Relaxed crystal structures

Hf2W3Re (R-3m), relaxed in r2SCAN:
{"group": "R-3m", "cell": {"a": 5.35, "c": 13.004}, "sites": [["Hf", "6c", 0, 0, 0.3745], ["Re", "3a", 0, 0, 0], ["W", "9d", 0.5, 0, 0.5]]}

HfTiW4 (F-43m), relaxed in r2SCAN:
{"group": "F-43m", "cell": {"a": 7.516}, "sites": [["Hf", "4a", 0, 0, 0], ["Ti", "4c", 0.25, 0.25, 0.25], ["W", "16e", 0.6249, 0.6249, 0.6249]]}

W2B (I4/mcm), relaxed in r2SCAN:
{"group": "I4/mcm", "cell": {"a": 5.561, "c": 4.758}, "sites": [["B", "4a", 0, 0, 0.25], ["W", "8h", 0.1699, 0.6699, 0]]}

Zr2W3Re (R-3m), relaxed in r2SCAN:
{"group": "R-3m", "cell": {"a": 5.382, "c": 13.068}, "sites": [["Zr", "6c", 0, 0, 0.3743], ["Re", "3a", 0, 0, 0], ["W", "9d", 0.5, 0, 0.5]]}

Zr2W3Re (R-3m), relaxed in LDA:
{"group": "R-3m", "cell": {"a": 5.313, "c": 12.91}, "sites": [["Zr", "6c", 0, 0, 0.3742], ["Re", "3a", 0, 0, 0], ["W", "9d", 0.5, 0, 0.5]]}

Hf2W3Ru (R-3m), relaxed in r2SCAN:
{"group": "R-3m", "cell": {"a": 5.28, "c": 13.167}, "sites": [["Hf", "6c", 0, 0, 0.3738], ["Ru", "3a", 0, 0, 0], ["W", "9d", 0.5, 0, 0.5]]}

Hf2W3Os (R-3m), relaxed in r2SCAN:
{"group": "R-3m", "cell": {"a": 5.303, "c": 13.12}, "sites": [["Hf", "6c", 0, 0, 0.3738], ["Os", "3a", 0, 0, 0], ["W", "9d", 0.5, 0, 0.5]]}

Zr2W3Re (P63/mmc), relaxed in r2SCAN:
{"group": "P6_3/mmc", "cell": {"a": 5.381, "c": 8.729}, "sites": [["Zr", "4f", "1/3", "2/3", 0.059], ["Re", "2a", 0, 0, 0], ["W", "6h", 0.8311, 0.6622, 0.25]]}

Zr2W3Re (P4332), relaxed in r2SCAN:
{"group": "P4_332", "cell": {"a": 7.59}, "sites": [["Zr", "8c", -0.0006, -0.0006, -0.0006], ["Re", "4b", 0.625, 0.625, 0.625], ["W", "12d", 0.125, 0.3737, 0.8763]]}

Zr2W3Re (Pmma), relaxed in r2SCAN:
{"group": "Pmma", "cell": {"a": 5.365, "b": 5.378, "c": 7.579}, "sites": [["Re", "2a", 0, 0, 0], ["W", "2d", 0, 0.5, 0.5], ["W", "4k", 0.25, 0.2495, 0.7525], ["Zr", "2e", 0.25, 0, 0.3727], ["Zr", "2f", 0.25, 0.5, 0.1246]]}
